Relaxed structures from a DFT study of CrCp2 adsorbed on α-cristobalite SiO2(101) with 4.9 single silanols per nm²

They can include metastable forms and reference structures, such as a clean host or a free molecule. Learned potentials proposed many of the starting structures, and made any amorphous part.

A slab (C10CrH26O64Si32, net moment 2 μB), relaxed in r2SCAN+rVV10 with the first 40 atoms held:
133
Lattice="12.8567 0 0 -2.0524 12.6918 0 0 0 29" pbc="T T F"
H 7.08 2.814 5
H 3.353 5.987 5
H -0.375 9.16 5
H 8.755 12.333 5
H 1.73 0.184 5.474
H 10.859 3.357 5.474
H 7.132 6.53 5.474
H 3.405 9.703 5.474
O 5.86 1.102 6.332
O 2.133 4.275 6.332
O 11.262 7.448 6.332
O 7.535 10.621 6.332
Si 6.589 2.542 6.355
Si 2.862 5.715 6.355
Si -0.866 8.888 6.355
Si 8.264 12.061 6.355
Si 2.254 0.294 6.843
O 9.267 0.518 6.773
Si 11.383 3.467 6.843
O 5.539 3.691 6.773
Si 7.656 6.64 6.843
O 1.812 6.864 6.773
Si 3.929 9.813 6.843
O 10.941 10.037 6.773
O 0 2.816 6.898
O 9.129 5.989 6.898
O 5.402 9.162 6.898
O 1.675 12.335 6.898
Si 5.232 0.017 7.345
O 2.383 1.84 7.29
Si 1.505 3.19 7.345
O 11.512 5.013 7.29
Si 10.634 6.363 7.345
O 7.785 8.186 7.29
Si 6.907 9.536 7.345
O 4.058 11.358 7.29
O 7.806 2.577 7.414
O 4.078 5.75 7.414
O 0.351 8.923 7.414
O 9.48 12.096 7.414
Si 1.649 8.069 7.84
Si 9.104 1.717 7.854
O 10.407 2.672 7.865
Si 5.377 4.893 7.855
O 6.68 5.847 7.865
O 2.955 9.017 7.865
Si 10.781 11.237 7.85
O -0.775 12.196 7.862
O 5.282 0.665 8.818
O 1.507 3.816 8.837
O 10.654 6.993 8.831
O 6.94 10.143 8.839
O 1.416 7.498 9.327
O 10.609 10.64 9.339
O 8.901 1.14 9.35
O 5.18 4.34 9.364
O 9.203 5.311 10.228
O 1.783 11.66 10.195
Si 4.611 0.388 10.251
O 0.064 2.175 10.291
Si 0.862 3.581 10.297
Si 9.988 6.729 10.273
O 5.509 8.489 10.304
Si 6.308 9.899 10.3
O 3.576 1.579 10.585
O 8.973 7.931 10.632
O 5.282 11.108 10.617
O -0.119 4.803 10.672
Si 1.941 7.704 10.837
Si 9.393 1.327 10.884
Si 5.655 4.512 10.903
Si 11.097 10.858 10.868
O 3.392 7.019 11.002
O 10.86 0.698 11.093
O 7.134 3.911 11.122
O -0.279 10.253 11.109
O 2.116 9.26 11.233
O -1.644 12.428 11.219
O 9.509 2.891 11.271
Si 1.266 10.63 11.341
O 5.76 0.397 11.389
Si 12.397 1.089 11.384
O 2.048 3.568 11.404
Si 8.685 4.273 11.365
O 5.741 6.062 11.359
O 11.135 6.721 11.411
Si 4.906 7.447 11.384
O 7.468 9.922 11.422
Si 3.358 2.685 11.745
O 8.345 0.549 11.843
O 4.625 3.686 11.843
Si -0.357 5.951 11.796
O 0.889 6.981 11.819
Si 8.797 9.063 11.788
O 10.056 10.079 11.82
Si 5.033 12.232 11.754
O 8.881 4.966 12.828
O 5.004 8.199 12.822
O 1.5 11.331 12.799
O 12.541 1.684 12.884
H 2.797 5.471 13.021
H 2.413 11.31 13.121
H 3.291 1.004 13.22
H 0.577 1.809 13.222
O 3.052 1.937 13.16
H 9.742 4.866 13.25
O 8.609 8.381 13.241
O 4.676 11.504 13.169
O -0.613 5.331 13.27
H 8.691 7.425 13.305
H 5.057 10.629 13.308
H 4.794 7.684 13.622
H 0.152 5.17 13.833
H 6.609 5.724 13.818
C 2.612 5.657 14.067
H 2.59 7.896 14.186
C 2.574 6.942 14.693
H 2.487 3.6 14.901
C 6.305 5.763 14.852
C 2.426 4.666 15.063
H 6.046 3.615 15.348
H 6.275 7.954 15.274
Cr 4.205 5.874 15.555
C 6.081 6.946 15.61
C 6.016 4.646 15.667
C 2.365 6.729 16.099
C 2.279 5.315 16.318
H 2.25 7.497 16.848
C 5.607 5.116 16.949
C 5.65 6.551 16.919
H 2.13 4.825 17.268
H 5.434 7.213 17.742
H 5.34 4.502 17.795

A slab (C10CrH26O64Si32, net moment 2 μB), relaxed in r2SCAN+rVV10 with the first 40 atoms held:
133
Lattice="12.8567 0 0 -2.0524 12.6918 0 0 0 29" pbc="T T F"
H 7.08 2.814 5
H 3.353 5.987 5
H -0.375 9.16 5
H 8.755 12.333 5
H 1.73 0.184 5.474
H 10.859 3.357 5.474
H 7.132 6.53 5.474
H 3.405 9.703 5.474
O 5.86 1.102 6.332
O 2.133 4.275 6.332
O 11.262 7.448 6.332
O 7.535 10.621 6.332
Si 6.589 2.542 6.355
Si 2.862 5.715 6.355
Si -0.866 8.888 6.355
Si 8.264 12.061 6.355
Si 2.254 0.294 6.843
O 9.267 0.518 6.773
Si 11.383 3.467 6.843
O 5.539 3.691 6.773
Si 7.656 6.64 6.843
O 1.812 6.864 6.773
Si 3.929 9.813 6.843
O 10.941 10.037 6.773
O 0 2.816 6.898
O 9.129 5.989 6.898
O 5.402 9.162 6.898
O 1.675 12.335 6.898
Si 5.232 0.017 7.345
O 2.383 1.84 7.29
Si 1.505 3.19 7.345
O 11.512 5.013 7.29
Si 10.634 6.363 7.345
O 7.785 8.186 7.29
Si 6.907 9.536 7.345
O 4.058 11.358 7.29
O 7.806 2.577 7.414
O 4.078 5.75 7.414
O 0.351 8.923 7.414
O 9.48 12.096 7.414
Si 1.646 8.065 7.847
Si 9.105 1.718 7.854
O 10.408 2.673 7.864
Si 5.376 4.893 7.855
O 6.681 5.844 7.865
O 2.955 9.014 7.866
Si 10.782 11.239 7.852
O -0.774 12.195 7.863
O 5.269 0.657 8.823
O 1.543 3.83 8.824
O 10.638 6.99 8.833
O 6.946 10.157 8.832
O 1.398 7.498 9.338
O 8.91 1.143 9.352
O 5.165 4.335 9.358
O 10.61 10.672 9.354
O 0.076 2.15 10.205
O 1.816 11.623 10.217
Si 4.615 0.368 10.263
Si 0.87 3.56 10.259
O 9.217 5.332 10.293
Si 9.998 6.752 10.294
O 5.539 8.466 10.266
Si 6.307 9.893 10.286
O 3.563 1.543 10.61
O -0.148 4.758 10.609
O 5.271 11.091 10.611
O 8.993 7.962 10.652
Si 9.391 1.339 10.888
Si 5.646 4.503 10.896
Si 1.93 7.663 10.854
Si -1.756 10.885 10.884
O 3.404 7.024 10.969
O 10.871 0.735 11.11
O 7.122 3.889 11.093
O -0.283 10.273 11.124
O 9.497 2.901 11.283
O 5.742 6.052 11.348
O 2.071 9.213 11.287
O -1.64 12.452 11.265
O 5.773 0.396 11.391
Si 12.413 1.123 11.352
O 2.029 3.549 11.392
Si 8.656 4.277 11.395
O 11.185 6.76 11.393
Si 4.917 7.442 11.356
O 7.46 9.923 11.415
Si 1.27 10.612 11.368
Si 3.344 2.673 11.748
O 8.357 0.531 11.836
O 4.614 3.669 11.829
Si -0.367 5.882 11.757
O 0.916 6.867 11.834
Si 8.806 9.1 11.8
O 10.058 10.117 11.839
Si 5.04 12.219 11.751
O -0.231 1.839 12.806
O 5.054 8.233 12.774
O 1.507 11.319 12.821
O 8.768 4.921 12.882
H 2.851 5.368 13.098
H 2.418 11.289 13.146
H 0.653 1.731 13.182
O 3.014 1.954 13.174
H 9.652 5.096 13.224
O -0.671 5.161 13.183
O 4.691 11.491 13.167
H 3.324 1.047 13.281
H -0.456 4.223 13.253
O 8.7 8.455 13.278
H 5.062 10.609 13.292
H 8.053 7.758 13.412
H 4.612 7.83 13.535
C 3.275 5.841 13.968
H 1.871 7.569 14.34
H 5.108 4.621 14.402
C 4.486 5.469 14.643
C 2.756 7.021 14.624
H 1.158 3.343 14.798
C 1.394 3.804 15.743
C 4.709 6.396 15.692
C 3.658 7.348 15.692
Cr 2.751 5.38 15.926
H -0.105 5.468 15.921
C 0.722 4.921 16.346
H 5.513 6.349 16.411
H 3.543 8.159 16.395
H 3.125 2.576 16.471
C 2.432 3.386 16.639
C 1.348 5.172 17.601
C 2.39 4.233 17.777
H 1.101 5.974 18.28
H 3.076 4.202 18.611

A slab (C10CrH26O64Si32, net moment 2 μB), relaxed in r2SCAN+rVV10 with the first 40 atoms held:
133
Lattice="12.8567 0 0 -2.0524 12.6918 0 0 0 29" pbc="T T F"
H 7.08 2.814 5
H 3.353 5.987 5
H -0.375 9.16 5
H 8.755 12.333 5
H 1.73 0.184 5.474
H 10.859 3.357 5.474
H 7.132 6.53 5.474
H 3.405 9.703 5.474
O 5.86 1.102 6.332
O 2.133 4.275 6.332
O 11.262 7.448 6.332
O 7.535 10.621 6.332
Si 6.589 2.542 6.355
Si 2.862 5.715 6.355
Si -0.866 8.888 6.355
Si 8.264 12.061 6.355
Si 2.254 0.294 6.843
O 9.267 0.518 6.773
Si 11.383 3.467 6.843
O 5.539 3.691 6.773
Si 7.656 6.64 6.843
O 1.812 6.864 6.773
Si 3.929 9.813 6.843
O 10.941 10.037 6.773
O 0 2.816 6.898
O 9.129 5.989 6.898
O 5.402 9.162 6.898
O 1.675 12.335 6.898
Si 5.232 0.017 7.345
O 2.383 1.84 7.29
Si 1.505 3.19 7.345
O 11.512 5.013 7.29
Si 10.634 6.363 7.345
O 7.785 8.186 7.29
Si 6.907 9.536 7.345
O 4.058 11.358 7.29
O 7.806 2.577 7.414
O 4.078 5.75 7.414
O 0.351 8.923 7.414
O 9.48 12.096 7.414
Si 1.646 8.065 7.848
Si 9.104 1.718 7.854
O 10.408 2.673 7.864
Si 5.376 4.893 7.855
O 6.681 5.845 7.865
O 2.954 9.014 7.866
Si 10.782 11.239 7.852
O -0.774 12.196 7.862
O 5.272 0.656 8.823
O 1.544 3.826 8.826
O 10.64 6.99 8.832
O 6.949 10.16 8.831
O 1.397 7.498 9.338
O 8.907 1.142 9.351
O 5.168 4.335 9.358
O 10.612 10.673 9.355
O 0.077 2.151 10.212
O 1.814 11.626 10.217
Si 4.617 0.369 10.262
Si 0.875 3.558 10.264
O 9.225 5.33 10.296
Si 10.004 6.751 10.295
O 5.542 8.467 10.257
Si 6.31 9.894 10.284
O 3.568 1.548 10.606
O -0.14 4.76 10.613
O 5.273 11.091 10.61
O 8.998 7.96 10.654
Si 9.392 1.336 10.886
Si 5.651 4.505 10.895
Si 1.934 7.664 10.853
Si -1.754 10.885 10.885
O 3.409 7.027 10.964
O 10.871 0.729 11.101
O 7.126 3.892 11.093
O -0.281 10.274 11.124
O 9.5 2.897 11.281
O 5.747 6.056 11.345
Si 4.921 7.446 11.35
O 2.073 9.215 11.285
O -1.638 12.452 11.268
O 5.774 0.395 11.391
Si 12.41 1.12 11.354
O 2.033 3.547 11.398
Si 8.662 4.274 11.396
O 11.193 6.762 11.393
O 7.462 9.921 11.414
Si 1.271 10.613 11.367
Si 3.351 2.674 11.75
O 8.359 0.53 11.836
O 4.619 3.674 11.83
Si -0.361 5.883 11.759
O 0.924 6.868 11.838
Si 8.808 9.099 11.801
O 10.059 10.118 11.84
Si 5.041 12.218 11.751
O -0.248 1.832 12.812
O 5.058 8.241 12.764
O 1.509 11.319 12.821
O 8.776 4.916 12.883
H 2.922 5.405 13.1
H 2.42 11.286 13.147
H 0.619 1.696 13.215
O 3.035 1.947 13.174
H 9.662 5.085 13.225
O -0.667 5.164 13.186
O 4.692 11.488 13.165
H 3.337 1.035 13.268
H -0.439 4.23 13.262
O 8.703 8.455 13.279
H 5.06 10.603 13.287
H 8.06 7.754 13.412
H 4.622 7.832 13.526
C 3.322 5.878 13.982
H 5.189 4.707 14.421
H 1.866 7.56 14.359
C 2.766 7.037 14.644
H 1.304 3.311 14.712
C 4.536 5.529 14.669
C 1.509 3.746 15.677
C 4.721 6.455 15.73
C 3.645 7.377 15.722
H -0.061 5.336 15.899
Cr 2.801 5.365 15.92
C 0.784 4.808 16.314
H 3.292 2.572 16.376
H 3.494 8.174 16.435
H 5.517 6.425 16.458
C 2.563 3.345 16.564
C 1.39 5.045 17.579
C 2.476 4.152 17.731
H 1.107 5.815 18.281
H 3.156 4.127 18.57

A slab (C10CrH26O64Si32, net moment 2 μB), relaxed in r2SCAN+rVV10 with the first 40 atoms held:
133
Lattice="12.8567 0 0 -2.0524 12.6918 0 0 0 29" pbc="T T F"
H 7.08 2.814 5
H 3.353 5.987 5
H -0.375 9.16 5
H 8.755 12.333 5
H 1.73 0.184 5.474
H 10.859 3.357 5.474
H 7.132 6.53 5.474
H 3.405 9.703 5.474
O 5.86 1.102 6.332
O 2.133 4.275 6.332
O 11.262 7.448 6.332
O 7.535 10.621 6.332
Si 6.589 2.542 6.355
Si 2.862 5.715 6.355
Si -0.866 8.888 6.355
Si 8.264 12.061 6.355
Si 2.254 0.294 6.843
O 9.267 0.518 6.773
Si 11.383 3.467 6.843
O 5.539 3.691 6.773
Si 7.656 6.64 6.843
O 1.812 6.864 6.773
Si 3.929 9.813 6.843
O 10.941 10.037 6.773
O 0 2.816 6.898
O 9.129 5.989 6.898
O 5.402 9.162 6.898
O 1.675 12.335 6.898
Si 5.232 0.017 7.345
O 2.383 1.84 7.29
Si 1.505 3.19 7.345
O 11.512 5.013 7.29
Si 10.634 6.363 7.345
O 7.785 8.186 7.29
Si 6.907 9.536 7.345
O 4.058 11.358 7.29
O 7.806 2.577 7.414
O 4.078 5.75 7.414
O 0.351 8.923 7.414
O 9.48 12.096 7.414
Si 5.374 4.894 7.844
Si 1.653 8.066 7.85
Si 9.105 1.72 7.852
O 10.408 2.674 7.866
O 6.682 5.842 7.865
O 2.953 9.024 7.862
Si 10.777 11.236 7.852
O -0.776 12.19 7.865
O 5.243 0.647 8.834
O 1.522 3.81 8.835
O 10.677 6.981 8.835
O 6.953 10.185 8.818
O 5.134 4.326 9.334
O 1.487 7.482 9.344
O 10.562 10.648 9.342
O 8.913 1.156 9.357
O 5.519 8.488 10.203
Si 4.589 0.416 10.291
O 0.105 2.156 10.302
Si 0.888 3.576 10.298
O 9.236 5.321 10.271
Si 10.032 6.732 10.289
Si 6.287 9.912 10.254
O 1.734 11.704 10.278
O 3.6 1.639 10.649
O -0.121 4.788 10.642
O 9.003 7.936 10.607
O 5.254 11.103 10.593
Si 5.673 4.521 10.843
Si 9.386 1.339 10.893
Si 1.977 7.711 10.871
Si 11.063 10.835 10.871
O 7.133 3.847 10.974
O 10.859 0.723 11.129
O 3.45 7.097 11.12
O -0.324 10.206 11.063
O 5.837 6.08 11.238
O 2.09 9.28 11.23
O 9.485 2.895 11.326
Si 5.001 7.457 11.349
O -1.681 12.398 11.255
O 5.768 0.395 11.404
Si 12.412 1.09 11.388
O 2.056 3.597 11.414
Si 8.643 4.277 11.353
O 11.183 6.75 11.423
O 7.441 9.924 11.389
Si 1.203 10.624 11.371
Si 5.032 12.215 11.748
O 8.348 0.532 11.838
Si 3.394 2.768 11.801
O 4.658 3.773 11.845
Si -0.328 5.924 11.785
O 0.929 6.941 11.823
Si 8.759 9.056 11.75
O 10.025 10.057 11.842
O -0.158 1.758 12.844
O 8.747 5.025 12.793
O 5.237 8.157 12.806
O 1.292 11.245 12.866
H 6.15 8.139 13.128
O -0.566 5.256 13.241
O 8.404 8.323 13.163
H 4.941 10.529 13.214
H 2.16 11.485 13.205
O 4.755 11.476 13.171
O 3.266 2.125 13.277
H 6.582 2.528 13.259
H 8.778 7.443 13.294
H 2.481 1.6 13.456
H -0.001 4.518 13.486
H 12.098 1.576 13.578
H 10.523 3.279 13.579
H 8.674 4.462 13.585
H 9.913 0.65 14.04
C 6.621 2.593 14.337
C 10.356 2.811 14.535
H 6.754 4.793 14.694
C 10.079 1.417 14.783
H 6.556 0.458 14.939
C 6.755 3.789 15.093
C 6.595 1.498 15.228
Cr 8.482 2.545 15.537
C 10.482 3.455 15.798
H 10.659 4.511 15.941
C 10.016 1.238 16.209
C 6.809 3.428 16.477
C 6.713 1.998 16.558
H 9.829 0.311 16.727
C 10.275 2.499 16.815
H 6.877 4.112 17.309
H 6.702 1.409 17.462
H 10.25 2.703 17.875

The free adsorbate (C10CrH10, net moment 2 μB), relaxed in r2SCAN+rVV10:
21
C10CrH10
Cr 0.006 -0.011 -0.027
C -1.828 0.824 0.546
C -1.904 -0.609 0.645
C -1.748 -1.142 -0.67
C -1.579 -0.064 -1.569
C -1.623 1.148 -0.835
H -1.951 1.527 1.354
H -2.082 -1.179 1.543
H -1.726 -2.189 -0.931
H -1.382 -0.153 -2.627
H -1.509 2.139 -1.245
C 1.442 -0.63 1.401
C 1.46 0.799 1.239
C 1.857 1.072 -0.112
C 2.083 -0.169 -0.762
C 1.83 -1.211 0.159
H 1.204 -1.167 2.305
H 1.263 1.531 2.006
H 1.966 2.048 -0.558
H 2.344 -0.297 -1.802
H 1.877 -2.267 -0.059
